Relaxed structures from a DFT study of ZrCl4 adsorbed on hydroxylated wurtzite ZnO(0001), with 5.6 bridging OH per nm²

They can include metastable forms and reference structures, such as a clean host or a free molecule. Learned potentials proposed many of the starting structures, and made any amorphous part.

A slab (Cl4H12O54Zn48Zr), relaxed in r2SCAN+rVV10 with the first 54 atoms held:
119
Lattice="11.174 0 0 -5.587 9.677 0 0 0 33" pbc="T T F"
H 0.863 1.576 5
H 6.45 1.576 5
H 0.863 4.802 5
H 6.45 4.801 5
H 0.863 8.027 5
H 6.45 8.027 5
O 0.86 1.577 5.964
O 6.447 1.577 5.964
O 3.672 3.197 5.997
O 9.259 3.197 5.997
O 0.86 4.803 5.964
O 6.447 4.803 5.964
O -1.915 6.423 5.997
O 3.672 6.423 5.997
O 0.86 8.028 5.964
O 6.447 8.029 5.964
O -1.915 9.648 5.997
O 3.672 9.649 5.997
Zn 4.475 1.585 6.592
Zn 10.062 1.585 6.592
Zn 1.898 3.19 6.626
Zn 7.486 3.19 6.626
Zn -1.112 4.81 6.592
Zn 4.475 4.81 6.592
Zn -3.688 6.416 6.626
Zn 1.899 6.416 6.626
Zn -1.112 8.036 6.592
Zn 4.475 8.036 6.592
Zn -3.688 9.642 6.626
Zn 1.898 9.642 6.626
O 4.606 1.587 8.586
O 10.193 1.587 8.586
O 1.752 3.179 8.559
O 7.339 3.179 8.559
O -0.981 4.812 8.586
O 4.606 4.812 8.586
O 1.752 6.405 8.559
O 7.339 6.405 8.559
O -0.981 8.038 8.586
O 4.606 8.038 8.586
O -3.836 9.63 8.559
O 1.752 9.63 8.559
Zn 3.638 3.2 9.166
Zn 9.225 3.2 9.166
Zn -1.949 6.425 9.166
Zn 3.638 6.425 9.166
Zn -1.949 9.651 9.166
Zn 3.638 9.651 9.166
Zn 0.864 1.565 9.272
Zn 6.451 1.565 9.272
Zn 0.864 4.791 9.272
Zn 6.451 4.79 9.272
Zn 0.864 8.016 9.272
Zn 6.451 8.016 9.272
O 9.206 0.01 11.14
O 3.631 3.162 11.145
O 3.636 6.461 11.137
O -1.923 9.629 11.132
O 0.866 1.564 11.209
O 6.462 1.636 11.201
O 9.223 3.222 11.151
O 6.441 4.826 11.2
O -1.975 6.383 11.177
O 0.865 8.01 11.211
O 6.404 7.993 11.202
O 0.874 4.763 11.265
Zn 4.552 4.812 11.719
Zn 4.594 1.564 11.802
Zn 10.151 1.614 11.786
Zn 1.818 6.405 11.837
Zn -1.029 7.999 11.765
Zn 4.538 8.085 11.823
Zn -3.79 9.592 11.766
Zn 1.766 9.673 11.802
Zn 1.825 3.129 11.894
Zn 7.389 3.244 11.892
Zn -1.026 4.792 11.872
Zn 7.348 6.418 11.925
O 4.448 4.82 13.642
O 7.236 0.013 13.733
O -0.959 1.667 13.742
O -0.988 7.946 13.735
O -3.763 9.495 13.678
O 4.634 1.484 13.76
O 7.39 3.385 13.828
O 1.831 6.401 13.827
O 4.43 8.22 13.787
O 1.866 3.022 13.915
O -0.951 4.768 13.891
O 7.303 6.449 13.886
Zn 0.954 4.705 14.3
Zn 0.86 8.037 14.304
Zn -1.919 9.576 14.282
Zn 9.095 0.153 14.373
Zn 0.852 1.367 14.394
Zn 3.791 3.141 14.396
Zn -2.007 6.386 14.384
Zn 3.719 6.473 14.398
Zn 6.481 1.744 14.58
Zn 9.193 3.143 14.57
Zn 6.23 4.868 14.571
Zn 6.271 8.06 14.607
O 8.248 1.468 15.669
O 5.372 3.224 15.699
O 5.289 6.466 15.7
O 0.668 0.05 15.934
O -1.764 6.689 16.324
O -2.306 9.392 16.279
H -3.295 9.514 16.345
H -2.124 8.45 16.492
H 8.301 1.481 16.629
Cl 1.8 4.82 16.585
H 0.069 0.184 16.675
H 5.265 3.213 16.655
H 5.164 6.442 16.653
Cl 1.02 8.066 16.703
Cl -1.269 3.664 16.999
Zr -0.386 5.995 17.314
Cl -0.765 6.416 19.598

A slab (Cl4H12O54Zn48Zr), relaxed in r2SCAN+rVV10 with the first 54 atoms held:
119
Lattice="11.174 0 0 -5.587 9.677 0 0 0 33" pbc="T T F"
H 0.863 1.576 5
H 6.45 1.576 5
H 0.863 4.802 5
H 6.45 4.801 5
H 0.863 8.027 5
H 6.45 8.027 5
O 0.86 1.577 5.964
O 6.447 1.577 5.964
O 3.672 3.197 5.997
O 9.259 3.197 5.997
O 0.86 4.803 5.964
O 6.447 4.803 5.964
O -1.915 6.423 5.997
O 3.672 6.423 5.997
O 0.86 8.028 5.964
O 6.447 8.029 5.964
O -1.915 9.648 5.997
O 3.672 9.649 5.997
Zn 4.475 1.585 6.592
Zn 10.062 1.585 6.592
Zn 1.898 3.19 6.626
Zn 7.486 3.19 6.626
Zn -1.112 4.81 6.592
Zn 4.475 4.81 6.592
Zn -3.688 6.416 6.626
Zn 1.899 6.416 6.626
Zn -1.112 8.036 6.592
Zn 4.475 8.036 6.592
Zn -3.688 9.642 6.626
Zn 1.898 9.642 6.626
O 4.606 1.587 8.586
O 10.193 1.587 8.586
O 1.752 3.179 8.559
O 7.339 3.179 8.559
O -0.981 4.812 8.586
O 4.606 4.812 8.586
O 1.752 6.405 8.559
O 7.339 6.405 8.559
O -0.981 8.038 8.586
O 4.606 8.038 8.586
O -3.836 9.63 8.559
O 1.752 9.63 8.559
Zn 3.638 3.2 9.166
Zn 9.225 3.2 9.166
Zn -1.949 6.425 9.166
Zn 3.638 6.425 9.166
Zn -1.949 9.651 9.166
Zn 3.638 9.651 9.166
Zn 0.864 1.565 9.272
Zn 6.451 1.565 9.272
Zn 0.864 4.791 9.272
Zn 6.451 4.79 9.272
Zn 0.864 8.016 9.272
Zn 6.451 8.016 9.272
O 3.597 3.227 11.12
O 9.239 3.162 11.145
O -1.969 6.385 11.148
O 3.617 6.443 11.129
O -1.984 9.674 11.134
O 0.881 1.578 11.242
O 6.409 1.56 11.203
O 0.888 4.815 11.201
O 6.48 4.794 11.213
O 0.836 8.073 11.188
O 3.615 9.627 11.174
O 6.466 7.995 11.27
Zn 4.563 4.818 11.717
Zn -1.05 8.04 11.713
Zn 10.164 1.549 11.79
Zn 4.523 1.628 11.787
Zn 7.38 3.143 11.813
Zn -0.989 4.786 11.76
Zn 1.765 6.464 11.825
Zn 4.555 8.016 11.813
Zn 1.801 3.22 11.926
Zn 7.405 6.369 11.933
Zn -3.786 9.637 11.891
Zn 1.759 9.653 11.915
O 4.639 4.908 13.637
O -1.159 8.041 13.635
O 4.403 1.734 13.714
O -0.916 4.715 13.709
O 1.724 6.633 13.744
O 10.199 1.5 13.785
O 7.422 3.062 13.757
O 4.578 7.969 13.812
O 7.308 0.019 13.871
O 1.76 3.26 13.884
O -3.792 9.611 13.912
O 7.448 6.279 13.988
Zn 9.278 3.152 14.24
Zn 3.558 6.371 14.338
Zn 3.715 0.032 14.354
Zn 0.881 1.617 14.404
Zn 6.413 4.617 14.393
Zn -1.772 6.346 14.367
Zn 6.462 7.939 14.356
Zn 3.582 9.585 14.359
Zn 6.22 1.597 14.585
Zn 3.679 3.409 14.568
Zn 0.931 4.991 14.589
Zn 0.631 8.115 14.554
O 5.538 3.281 15.687
O 2.798 5.007 15.684
O -0.198 6.433 15.684
O -0.309 9.668 15.671
O 3.852 9.49 16.316
O 5.996 7.907 16.368
H 5.158 8.446 16.427
H 5.305 0.07 16.631
H 5.686 3.268 16.639
Cl -1.961 3.526 16.62
H 2.873 5.074 16.64
H -0.299 6.391 16.639
Cl 0.857 1.643 16.773
H -4.576 8.331 16.991
Zr 9.529 1.172 17.554
Cl 7.189 1.285 18.192
Cl 10.444 0.259 19.545

A slab (Cl4H12O54Zn48Zr), relaxed in r2SCAN+rVV10 with the first 54 atoms held:
119
Lattice="11.174 0 0 -5.587 9.677 0 0 0 33" pbc="T T F"
H 0.863 1.576 5
H 6.45 1.576 5
H 0.863 4.802 5
H 6.45 4.801 5
H 0.863 8.027 5
H 6.45 8.027 5
O 0.86 1.577 5.964
O 6.447 1.577 5.964
O 3.672 3.197 5.997
O 9.259 3.197 5.997
O 0.86 4.803 5.964
O 6.447 4.803 5.964
O -1.915 6.423 5.997
O 3.672 6.423 5.997
O 0.86 8.028 5.964
O 6.447 8.029 5.964
O -1.915 9.648 5.997
O 3.672 9.649 5.997
Zn 4.475 1.585 6.592
Zn 10.062 1.585 6.592
Zn 1.898 3.19 6.626
Zn 7.486 3.19 6.626
Zn -1.112 4.81 6.592
Zn 4.475 4.81 6.592
Zn -3.688 6.416 6.626
Zn 1.899 6.416 6.626
Zn -1.112 8.036 6.592
Zn 4.475 8.036 6.592
Zn -3.688 9.642 6.626
Zn 1.898 9.642 6.626
O 4.606 1.587 8.586
O 10.193 1.587 8.586
O 1.752 3.179 8.559
O 7.339 3.179 8.559
O -0.981 4.812 8.586
O 4.606 4.812 8.586
O 1.752 6.405 8.559
O 7.339 6.405 8.559
O -0.981 8.038 8.586
O 4.606 8.038 8.586
O -3.836 9.63 8.559
O 1.752 9.63 8.559
Zn 3.638 3.2 9.166
Zn 9.225 3.2 9.166
Zn -1.949 6.425 9.166
Zn 3.638 6.425 9.166
Zn -1.949 9.651 9.166
Zn 3.638 9.651 9.166
Zn 0.864 1.565 9.272
Zn 6.451 1.565 9.272
Zn 0.864 4.791 9.272
Zn 6.451 4.79 9.272
Zn 0.864 8.016 9.272
Zn 6.451 8.016 9.272
O 3.616 3.222 11.13
O 9.175 3.165 11.143
O -2.002 6.43 11.134
O 3.595 6.378 11.13
O 3.608 9.621 11.122
O -1.987 9.674 11.139
O 0.863 1.577 11.223
O 6.479 1.552 11.24
O 0.82 4.818 11.195
O 0.857 8.027 11.21
O 6.496 8.054 11.232
O 6.493 4.799 11.255
Zn 4.564 1.605 11.714
Zn 10.133 1.556 11.737
Zn -1.069 4.802 11.729
Zn -1.042 8.042 11.722
Zn 4.568 8.001 11.667
Zn 1.771 3.227 11.836
Zn 4.588 4.807 11.774
Zn 1.801 -0.001 11.943
Zn 1.757 6.406 11.893
Zn 7.378 6.437 11.95
Zn 1.807 9.595 11.919
Zn 7.376 3.163 11.954
O 4.592 7.907 13.578
O -1.1 8.081 13.65
O 10.116 1.479 13.682
O 4.568 1.689 13.656
O -1.18 4.784 13.655
O 4.654 4.787 13.738
O 1.745 3.304 13.779
O 1.719 6.386 13.842
O 1.861 9.511 13.906
O 1.821 0.101 13.979
O 7.368 3.082 13.992
O 7.366 6.504 13.976
Zn 3.613 3.249 14.318
Zn 3.602 6.364 14.282
Zn 3.752 0.054 14.374
Zn 6.366 1.416 14.426
Zn 0.751 1.73 14.441
Zn 9.303 3.121 14.39
Zn -1.883 6.448 14.397
Zn 3.759 9.498 14.374
Zn 6.445 4.802 14.52
Zn 6.346 8.141 14.454
Zn 0.629 4.829 14.569
Zn 0.677 7.973 14.584
O 5.378 0.068 15.661
O -0.221 3.127 15.656
O -0.277 6.43 15.674
O 5.126 9.03 15.812
O 3.977 6.542 16.183
H 4.385 7.434 16.251
H 5.288 0.209 16.609
H -0.196 3.153 16.618
Cl 3.503 3.15 16.605
H -0.233 6.379 16.635
H 5.282 9.319 16.717
Cl 6.574 4.825 16.802
Zr 4.123 5.409 17.942
Cl 1.746 5.558 18.378
Cl 4.929 7.476 18.903
O 4.75 4.308 19.376
H 5.387 3.888 19.953

A slab (H12O54Zn48), relaxed in r2SCAN+rVV10 with the first 54 atoms held:
114
Lattice="11.174 0 0 -5.587 9.677 0 0 0 29" pbc="T T F"
H 0.863 1.576 5
H 6.45 1.576 5
H 0.863 4.802 5
H 6.45 4.801 5
H 0.863 8.027 5
H 6.45 8.027 5
O 0.86 1.577 5.964
O 6.447 1.577 5.964
O 3.672 3.197 5.997
O 9.259 3.197 5.997
O 0.86 4.803 5.964
O 6.447 4.803 5.964
O -1.915 6.423 5.997
O 3.672 6.423 5.997
O 0.86 8.028 5.964
O 6.447 8.029 5.964
O -1.915 9.648 5.997
O 3.672 9.649 5.997
Zn 4.475 1.585 6.592
Zn 10.062 1.585 6.592
Zn 1.898 3.19 6.626
Zn 7.486 3.19 6.626
Zn -1.112 4.81 6.592
Zn 4.475 4.81 6.592
Zn -3.688 6.416 6.626
Zn 1.899 6.416 6.626
Zn -1.112 8.036 6.592
Zn 4.475 8.036 6.592
Zn -3.688 9.642 6.626
Zn 1.898 9.642 6.626
O 4.606 1.587 8.586
O 10.193 1.587 8.586
O 1.752 3.179 8.559
O 7.339 3.179 8.559
O -0.981 4.812 8.586
O 4.606 4.812 8.586
O 1.752 6.405 8.559
O 7.339 6.405 8.559
O -0.981 8.038 8.586
O 4.606 8.038 8.586
O -3.836 9.63 8.559
O 1.752 9.63 8.559
Zn 3.638 3.2 9.166
Zn 9.225 3.2 9.166
Zn -1.949 6.425 9.166
Zn 3.638 6.425 9.166
Zn -1.949 9.651 9.166
Zn 3.638 9.651 9.166
Zn 0.864 1.565 9.272
Zn 6.451 1.565 9.272
Zn 0.864 4.791 9.272
Zn 6.451 4.79 9.272
Zn 0.864 8.016 9.272
Zn 6.451 8.016 9.272
O 9.179 3.169 11.109
O -2.004 6.368 11.128
O 3.594 6.453 11.144
O -1.946 9.627 11.129
O 3.606 9.66 11.118
O 0.921 1.575 11.24
O 6.442 1.582 11.207
O 3.589 3.166 11.166
O 6.423 4.867 11.2
O 0.888 8.032 11.221
O 6.454 8.021 11.233
O 0.888 4.799 11.259
Zn 10.168 1.576 11.696
Zn -1.04 4.767 11.724
Zn 4.529 4.814 11.701
Zn -1.03 7.982 11.679
Zn 4.566 1.559 11.788
Zn 7.333 3.233 11.803
Zn 4.552 8.069 11.768
Zn 1.791 6.435 11.932
Zn -3.757 9.605 11.891
Zn 1.799 9.666 11.9
Zn 1.787 3.191 11.984
Zn 7.375 6.424 11.976
O 10.238 1.616 13.619
O 4.425 4.823 13.632
O -1.028 7.838 13.593
O 4.596 1.501 13.744
O 7.259 3.363 13.73
O -1.071 4.602 13.654
O 4.489 8.163 13.707
O 7.368 0.028 13.861
O -3.656 9.55 13.871
O 7.394 6.436 13.969
O 1.782 6.478 13.97
O 1.767 3.188 14.089
Zn 9.108 3.07 14.272
Zn 3.711 6.494 14.329
Zn 0.841 1.428 14.377
Zn 3.748 3.149 14.363
Zn -1.87 6.264 14.4
Zn 0.744 8.133 14.397
Zn -1.763 9.489 14.368
Zn 9.277 0.139 14.517
Zn 6.466 1.729 14.538
Zn 0.696 4.884 14.478
Zn 6.212 4.868 14.529
Zn 6.287 8.049 14.578
O 11.131 0.061 15.709
O 8.365 1.746 15.678
O 5.339 3.204 15.707
O 5.275 6.444 15.696
O -0.53 5.79 15.845
O -0.45 8.969 15.849
H -0.266 6.535 16.396
H -0.12 9.625 16.47
H 8.494 1.909 16.616
H -0.021 0.124 16.668
H 5.259 3.258 16.663
H 5.174 6.417 16.651
